Relaxed structures: Er3Si5 on CdS(000-1)

The contact is strained to fit the semiconductor's face, in one or more orientations, and the learned potential PET-MAD chose the terminations. DFT then relaxed each cell, with the semiconductor's middle held.

A periodic cell with two interfaces (Cd49Er39S57Si45), relaxed in r2SCAN:
190
Lattice="8.3407 7.2232 0 -10.4259 3.6116 0 4.0881 2.6989 40.4468" pbc="T T T"
Cd -2.085 1.204 1.277
Cd -8.341 4.815 1.277
Cd -4.17 4.816 1.277
Cd 0 4.816 1.277
Cd 4.17 4.816 1.277
Cd -2.085 8.427 1.277
Cd 2.085 8.427 1.277
S -6.255 3.612 2.111
S -2.085 3.612 2.111
S 2.085 3.612 2.111
S -4.17 7.223 2.111
S 0 7.223 2.111
S 4.17 7.223 2.111
S 8.341 7.223 2.111
Cd -6.255 3.612 4.666
Cd -2.085 3.612 4.666
Cd 2.085 3.612 4.666
Cd -4.17 7.223 4.666
Cd 0 7.223 4.666
Cd 4.17 7.223 4.666
Cd 8.341 7.223 4.666
S -8.341 4.815 5.5
S -4.17 4.816 5.5
S 0 4.816 5.5
S 4.17 4.816 5.5
S -2.085 8.427 5.5
S 2.085 8.427 5.5
S 6.255 8.427 5.5
Cd 6.265 8.451 7.966
Cd -8.289 4.701 8.067
Cd 0.003 4.653 8.052
Cd -4.245 4.888 8.124
Cd 4.234 4.951 8.051
Cd -2.294 8.449 8.105
Cd 2.183 8.437 8.059
S -0.071 7.181 8.264
S 2.258 3.489 9.007
S -6.238 3.574 9.048
S -2.169 3.553 9.04
S 8.312 7.272 9.017
S 4.3 7.334 9.13
S -4.345 7.239 9.26
Cd -0.377 7.067 10.812
Cd 0.644 4.236 11.057
Cd 2.507 6.489 11.199
Cd 1.6 9.237 11.217
Er -2.372 2.032 11.356
Cd -1.634 9.907 11.399
Er 4.066 3.65 11.498
Cd -1.638 4.881 12.437
Cd -2.376 7.609 12.654
S 3.949 9.309 12.988
S 1.964 3.253 13.119
S 4.687 5.671 13.056
S -5.077 5.748 13.186
S 7.413 8.09 13.161
S 0.469 10.535 13.182
S 1.094 6.873 13.606
Er -0.174 2.946 14.803
Er -3.637 4.053 14.8
Er 5.233 7.658 14.831
Er 2.629 5.21 14.916
Er -7.207 5.276 14.854
Er -4.399 7.776 14.924
Er 1.887 9.009 14.914
Er -1.573 10.019 14.864
Er -0.991 6.488 15.088
Si 1.862 3.241 16.937
Si -5.604 4.127 16.928
Si -1.624 4.43 16.935
Si 6.866 6.551 16.933
Si 9.008 8.398 16.914
Si 3.978 9.307 16.92
Si 6.368 9.298 16.91
Si 0.469 10.539 16.949
Si 4.248 3.333 16.964
Si 0.617 5.248 17.01
Si 4.643 5.697 16.966
Si -3.45 5.987 16.974
Si 2.81 7.221 16.986
Si -2.335 8.121 16.99
Si 0.049 8.215 17.012
Er -0.174 2.997 19.03
Er -7.316 5.255 19.047
Er 5.188 7.669 19.034
Er -1.524 10.007 19.037
Er -3.597 3.968 19.05
Er 2.655 5.17 19.063
Er -1.073 6.453 19.051
Er -4.349 7.824 19.061
Er 1.925 9.051 19.056
Si 4.25 3.318 21.147
Si -5.628 4.126 21.148
Si -3.462 5.994 21.148
Si 6.879 6.536 21.144
Si 2.779 7.202 21.144
Si 0.094 8.126 21.145
Si 9.055 8.407 21.143
Si 6.35 9.33 21.144
Si 1.859 3.282 21.157
Si -1.603 4.472 21.151
Si 0.627 5.344 21.15
Si 4.642 5.686 21.157
Si -2.303 8.102 21.156
Si 3.954 9.297 21.156
Si 0.475 10.493 21.16
Er 2.66 5.174 23.238
Er -7.339 5.251 23.246
Er -1.083 6.459 23.249
Er 5.175 7.66 23.248
Er 1.916 9.03 23.244
Er -0.168 3.012 23.26
Er -3.586 3.965 23.254
Er -4.341 7.827 23.251
Er -1.519 9.997 23.261
Si 4.254 3.31 25.291
Si 0.636 5.362 25.302
Si -3.469 5.984 25.327
Si 6.865 6.544 25.288
Si 2.799 7.194 25.282
Si 0.063 8.142 25.297
Si 9.078 8.42 25.3
Si 6.334 9.346 25.3
Si 2.727 11.349 25.298
Si 1.864 3.297 25.38
Si -1.599 4.492 25.395
Si 4.643 5.669 25.406
Si -2.333 8.093 25.392
Si 3.95 9.301 25.402
Si 0.485 10.494 25.367
Er -1.572 10.025 27.328
Er -0.204 2.993 27.362
Er 2.602 5.221 27.438
Er -0.979 6.499 27.43
Er -4.404 7.711 27.439
Er 5.266 7.668 27.404
Er 1.878 8.959 27.395
Er 4.728 11.229 27.441
Er 1.107 12.478 27.359
S 3.928 3.554 29.032
S 2.611 10.926 29.037
S 0.462 4.923 29.095
S 6.761 6.115 29.075
S 3.148 7.289 29.064
S -0.215 8.681 29.148
S -2.982 6.126 29.21
S 6.18 9.563 29.157
Er -2.276 8.275 30.799
Cd 3.627 9.581 30.955
Cd -0.343 3.588 31.076
Cd 6.168 7.641 31.132
Cd 1.952 6.329 31.232
Cd 3.832 2.977 31.463
Cd -3.611 5.291 31.61
Cd 0.288 9.95 31.605
S 8.336 7.088 32.304
S 1.79 4.022 32.41
S -4.336 7.541 32.401
S -0.116 7.495 32.356
S 3.987 7.52 32.387
S 2.138 11.39 32.408
S 5.974 10.601 32.477
Cd 2.003 3.903 34.947
Cd -4.253 7.514 34.947
Cd -0.082 7.514 34.947
Cd 4.088 7.514 34.947
Cd 8.258 7.514 34.947
Cd 2.003 11.126 34.947
Cd 6.173 11.126 34.947
S -6.338 6.311 35.781
S -2.167 6.311 35.781
S 2.003 6.311 35.781
S 6.173 6.311 35.781
S -0.082 9.922 35.781
S 4.088 9.922 35.781
S 8.258 9.922 35.781
Cd -6.338 6.311 38.335
Cd -2.167 6.311 38.335
Cd 2.003 6.311 38.335
Cd 6.173 6.311 38.335
Cd -0.082 9.922 38.335
Cd 4.088 9.922 38.335
Cd 8.258 9.922 38.335
S 2.003 3.903 39.17
S -4.253 7.514 39.17
S -0.082 7.514 39.17
S 4.088 7.514 39.17
S 8.258 7.514 39.17
S 2.003 11.126 39.17
S 6.173 11.126 39.17
